Relaxed point defects in NaSc2Al7C7 (P-6m2)

Each is one defect in a periodic cell, named by the atoms that it adds and removes. Nearby atoms may have rearranged, and its site needn't be the most stable one. Unless it was free, the lattice is the bulk crystal's, which may come from another functional.

One interstitial He atom (Al28C28HeNa4Sc8), relaxed in r2SCAN with the lattice free:
69
Lattice="3.3614 5.8221 0 3.3629 -5.823 -0.0003 0.0011 -0.0006 -21.0688" pbc="T T T"
Al 3.361 -1.919 -20.915
Al 5.042 0.992 -20.9
Al 3.407 -3.885 -19.057
Al 5.087 -0.976 -19.057
Al 1.641 -0.926 -19.077
Al 3.32 1.986 -19.077
C 3.363 -1.92 -18.42
C 5.043 0.991 -18.429
C 1.685 0.989 -18.293
C 3.366 3.901 -18.293
Sc 1.679 -2.889 -16.924
Sc 0.011 0.015 -16.885
Sc 3.36 0.023 -16.924
Sc 1.691 2.926 -16.891
C 3.371 1.957 -15.464
C 3.361 -3.862 -15.447
C 1.687 -0.953 -15.442
C 5.044 -0.947 -15.447
Al 3.369 -1.924 -14.74
Al 1.69 0.996 -14.741
Al 5.041 0.992 -14.735
Al 3.362 3.893 -14.741
Al 3.37 -3.859 -12.875
Al 1.686 -0.952 -12.907
Al 5.046 -0.957 -12.875
Al 3.362 1.962 -12.862
C 3.365 -1.921 -12.692
C 1.685 0.988 -12.698
C 5.047 0.989 -12.673
C 3.367 3.901 -12.698
Na 5.048 -2.893 -10.546
He 1.685 -0.951 -10.535
Na 3.447 0.066 -10.537
Na 6.648 0.065 -10.548
Na 5.047 2.836 -10.537
C 3.364 -1.921 -8.383
C 1.684 0.989 -8.388
C 5.047 0.989 -8.402
C 3.366 3.901 -8.388
Al 3.373 -3.86 -8.221
Al 1.683 -0.95 -8.158
Al 5.048 -0.959 -8.221
Al 3.359 1.964 -8.207
Al 3.381 -1.93 -6.34
Al 1.679 1.004 -6.341
Al 5.052 0.986 -6.345
Al 3.35 3.899 -6.341
C 1.682 -0.95 -5.657
C 3.367 -3.865 -5.615
C 5.05 -0.951 -5.615
C 3.364 1.961 -5.632
Sc 3.357 -5.798 -4.157
Sc 1.692 -2.897 -4.196
Sc 3.374 0.016 -4.196
Sc 5.04 -2.888 -4.148
C 3.364 -1.921 -2.785
C 5.046 0.99 -2.789
C 1.68 0.992 -2.655
C 3.361 3.903 -2.655
Al 3.318 -3.838 -2.003
Al 1.723 -0.973 -2.024
Al 5.001 -0.923 -2.003
Al 3.407 1.936 -2.023
Al 1.679 0.993 -0.174
Al 3.36 3.904 -0.174
C 3.362 -3.86 -0.002
C 1.68 -0.948 -0.01
C 5.042 -0.949 -0.002
C 3.361 1.963 -0.01
